Relaxed surfaces of B7Pd36 (C2)

Miller indices refer to the conventional cell with roughly a = 9.9 Å, b = 5.7 Å, c = 21.2 Å, beta = 90.0°. A slab's termination, or an adsorbate's site, needn't be the most stable one. Unless it was free, the lattice is the bulk crystal's, which may come from another functional.

A (001) slab (B7Pd36, net moment 1.1 μB), relaxed in r2SCAN with the first 34 atoms held:
43
Lattice="5.7005 0 0 2.8502 4.9398 0 0 0 33.283" pbc="T T F"
Pd 1.381 0.855 5.886
Pd 4.18 0.86 5.871
Pd 2.793 3.272 5.856
Pd 5.647 3.319 5.98
B 8.454 4.927 7.008
Pd 2.888 1.725 8.217
Pd 5.681 1.72 8.26
Pd 7.102 4.137 8.32
Pd 4.291 4.155 8.263
B 1.498 0.958 9.456
Pd 4.319 2.448 10.614
Pd 0.034 0.014 10.657
Pd 2.936 0.022 10.663
Pd 7.159 2.534 10.724
B 4.359 4.028 11.866
Pd 4.245 0.86 13.012
Pd 1.431 0.836 13.069
Pd 2.833 3.265 13.072
Pd 5.748 3.288 13.131
B 5.583 0.033 14.275
Pd 2.898 1.718 15.419
Pd 5.683 1.741 15.478
Pd 7.096 4.146 15.538
Pd 4.282 4.17 15.482
B 1.509 0.978 16.685
Pd 4.309 2.472 17.827
Pd 2.936 0.044 17.888
Pd 0.034 0.052 17.894
Pd 7.169 2.558 17.937
B 4.348 4.048 19.094
Pd 4.257 0.866 20.237
Pd 1.465 0.847 20.296
Pd 2.846 3.267 20.3
Pd 5.754 3.276 20.31
B 5.629 0.061 21.528
Pd 2.815 1.684 22.633
Pd 7.035 4.143 22.647
Pd 5.65 1.735 22.653
Pd 4.25 4.143 22.657
Pd 2.801 0.048 24.882
Pd 5.652 0.045 24.886
Pd 4.223 2.512 24.884
Pd 7.09 2.509 24.874

A (001) slab with H added as an adsorbate (B7HPd36), relaxed in r2SCAN with the first 34 atoms held:
44
Lattice="5.7005 0 0 2.8502 4.9398 0 0 0 33.283" pbc="T T F"
Pd 1.381 0.855 5.886
Pd 4.18 0.86 5.871
Pd 2.793 3.272 5.856
Pd 5.647 3.319 5.98
B 8.454 4.927 7.008
Pd 2.888 1.725 8.217
Pd 5.681 1.72 8.26
Pd 7.102 4.137 8.32
Pd 4.291 4.155 8.263
B 1.498 0.958 9.456
Pd 4.319 2.448 10.614
Pd 0.034 0.014 10.657
Pd 2.936 0.022 10.663
Pd 7.159 2.534 10.724
B 4.359 4.028 11.866
Pd 4.245 0.86 13.012
Pd 1.431 0.836 13.069
Pd 2.833 3.265 13.072
Pd 5.748 3.288 13.131
B 5.583 0.033 14.275
Pd 2.898 1.718 15.419
Pd 5.683 1.741 15.478
Pd 7.096 4.146 15.538
Pd 4.282 4.17 15.482
B 1.509 0.978 16.685
Pd 4.309 2.472 17.827
Pd 2.936 0.044 17.888
Pd 0.034 0.052 17.894
Pd 7.169 2.558 17.937
B 4.348 4.048 19.094
Pd 4.257 0.866 20.237
Pd 1.465 0.847 20.296
Pd 2.846 3.267 20.3
Pd 5.754 3.276 20.31
B 5.629 0.06 21.517
Pd 2.816 1.679 22.635
Pd 5.65 1.727 22.663
Pd 4.242 4.144 22.668
Pd 7.041 4.144 22.657
Pd 5.645 0.043 24.913
Pd 2.796 0.056 24.902
Pd 4.207 2.504 24.905
Pd 7.094 2.501 24.893
H 5.654 3.331 25.592

A (001) slab with H added as an adsorbate (B7HPd36, net moment 0.6 μB), relaxed in r2SCAN with the first 34 atoms held:
44
Lattice="5.7005 0 0 2.8502 4.9398 0 0 0 33.283" pbc="T T F"
Pd 2.8 0.049 5.904
Pd 5.651 0.047 5.899
Pd 4.222 2.514 5.901
Pd 7.089 2.511 5.911
Pd 5.649 1.736 8.132
Pd 4.249 4.144 8.128
Pd 7.035 4.145 8.138
Pd 2.814 1.685 8.15
B 5.628 0.063 9.261
Pd 1.465 0.847 10.487
Pd 4.257 0.866 10.546
Pd 2.846 3.267 10.483
Pd 5.754 3.276 10.473
B 4.348 4.048 11.689
Pd 7.169 2.558 12.846
Pd 2.936 0.044 12.895
Pd 0.034 0.052 12.889
Pd 4.309 2.472 12.956
B 1.509 0.978 14.098
Pd 7.096 4.146 15.245
Pd 5.683 1.741 15.305
Pd 4.282 4.17 15.301
Pd 2.898 1.718 15.364
B 5.583 0.033 16.508
Pd 1.431 0.836 17.714
Pd 2.833 3.265 17.711
Pd 5.748 3.288 17.652
Pd 4.245 0.86 17.771
B 4.359 4.028 18.917
Pd 0.034 0.014 20.126
Pd 2.936 0.022 20.12
Pd 7.159 2.534 20.059
Pd 4.319 2.448 20.169
B 1.498 0.958 21.327
Pd 5.678 1.715 22.522
Pd 7.094 4.127 22.473
Pd 4.286 4.152 22.514
Pd 2.883 1.719 22.563
B 8.46 4.926 23.755
Pd 5.623 3.305 24.819
Pd 1.336 0.827 24.911
Pd 4.119 0.796 24.91
Pd 2.705 3.252 24.931
H 4.258 2.502 25.557

A (001) slab with H added as an adsorbate (B7HPd36), relaxed in r2SCAN with the first 34 atoms held:
44
Lattice="5.7005 0 0 2.8502 4.9398 0 0 0 33.283" pbc="T T F"
Pd 1.381 0.855 5.886
Pd 4.18 0.86 5.871
Pd 2.793 3.272 5.856
Pd 5.647 3.319 5.98
B 8.454 4.927 7.008
Pd 2.888 1.725 8.217
Pd 5.681 1.72 8.26
Pd 7.102 4.137 8.32
Pd 4.291 4.155 8.263
B 1.498 0.958 9.456
Pd 4.319 2.448 10.614
Pd 0.034 0.014 10.657
Pd 2.936 0.022 10.663
Pd 7.159 2.534 10.724
B 4.359 4.028 11.866
Pd 4.245 0.86 13.012
Pd 1.431 0.836 13.069
Pd 2.833 3.265 13.072
Pd 5.748 3.288 13.131
B 5.583 0.033 14.275
Pd 2.898 1.718 15.419
Pd 5.683 1.741 15.478
Pd 7.096 4.146 15.538
Pd 4.282 4.17 15.482
B 1.509 0.978 16.685
Pd 4.309 2.472 17.827
Pd 2.936 0.044 17.888
Pd 0.034 0.052 17.894
Pd 7.169 2.558 17.937
B 4.348 4.048 19.094
Pd 4.257 0.866 20.237
Pd 1.465 0.847 20.296
Pd 2.846 3.267 20.3
Pd 5.754 3.276 20.31
B 5.626 0.057 21.518
Pd 2.818 1.68 22.626
Pd 5.661 1.729 22.653
Pd 4.251 4.149 22.658
Pd 7.041 4.143 22.659
Pd 2.769 0.052 24.917
Pd 5.654 0.052 24.932
Pd 4.21 2.506 24.856
Pd 7.075 2.483 24.91
H 7.05 4.146 25.584

A (001) slab with O added as an adsorbate (B7OPd36), relaxed in r2SCAN with the first 34 atoms held:
44
Lattice="5.7005 0 0 2.8502 4.9398 0 0 0 33.283" pbc="T T F"
Pd 1.381 0.855 5.886
Pd 4.18 0.86 5.871
Pd 2.793 3.272 5.856
Pd 5.647 3.319 5.98
B 8.454 4.927 7.008
Pd 2.888 1.725 8.217
Pd 5.681 1.72 8.26
Pd 7.102 4.137 8.32
Pd 4.291 4.155 8.263
B 1.498 0.958 9.456
Pd 4.319 2.448 10.614
Pd 0.034 0.014 10.657
Pd 2.936 0.022 10.663
Pd 7.159 2.534 10.724
B 4.359 4.028 11.866
Pd 4.245 0.86 13.012
Pd 1.431 0.836 13.069
Pd 2.833 3.265 13.072
Pd 5.748 3.288 13.131
B 5.583 0.033 14.275
Pd 2.898 1.718 15.419
Pd 5.683 1.741 15.478
Pd 7.096 4.146 15.538
Pd 4.282 4.17 15.482
B 1.509 0.978 16.685
Pd 4.309 2.472 17.827
Pd 2.936 0.044 17.888
Pd 0.034 0.052 17.894
Pd 7.169 2.558 17.937
B 4.348 4.048 19.094
Pd 4.257 0.866 20.237
Pd 1.465 0.847 20.296
Pd 2.846 3.267 20.3
Pd 5.754 3.276 20.31
B 5.63 0.058 21.511
Pd 7.044 4.139 22.646
Pd 2.826 1.675 22.694
Pd 5.657 1.726 22.652
Pd 4.246 4.142 22.657
Pd 5.646 0.042 24.887
Pd 2.798 0.095 24.915
Pd 1.433 2.48 24.902
Pd 4.18 2.483 24.923
O 5.663 3.331 25.934

A (001) slab with O added as an adsorbate (B7OPd36), relaxed in r2SCAN with the first 34 atoms held:
44
Lattice="5.7005 0 0 2.8502 4.9398 0 0 0 33.283" pbc="T T F"
Pd 1.381 0.855 5.886
Pd 4.18 0.86 5.871
Pd 2.793 3.272 5.856
Pd 5.647 3.319 5.98
B 8.454 4.927 7.008
Pd 2.888 1.725 8.217
Pd 5.681 1.72 8.26
Pd 7.102 4.137 8.32
Pd 4.291 4.155 8.263
B 1.498 0.958 9.456
Pd 4.319 2.448 10.614
Pd 0.034 0.014 10.657
Pd 2.936 0.022 10.663
Pd 7.159 2.534 10.724
B 4.359 4.028 11.866
Pd 4.245 0.86 13.012
Pd 1.431 0.836 13.069
Pd 2.833 3.265 13.072
Pd 5.748 3.288 13.131
B 5.583 0.033 14.275
Pd 2.898 1.718 15.419
Pd 5.683 1.741 15.478
Pd 7.096 4.146 15.538
Pd 4.282 4.17 15.482
B 1.509 0.978 16.685
Pd 4.309 2.472 17.827
Pd 2.936 0.044 17.888
Pd 0.034 0.052 17.894
Pd 7.169 2.558 17.937
B 4.348 4.048 19.094
Pd 4.257 0.866 20.237
Pd 1.465 0.847 20.296
Pd 2.846 3.267 20.3
Pd 5.754 3.276 20.31
B 5.628 0.063 21.518
Pd 2.814 1.685 22.629
Pd 5.652 1.732 22.649
Pd 4.235 4.135 22.665
Pd 7.039 4.141 22.652
Pd 2.791 0.034 24.853
Pd 4.161 2.526 24.923
Pd 7.126 2.52 24.903
Pd 8.487 4.899 24.936
O 5.647 1.681 25.917
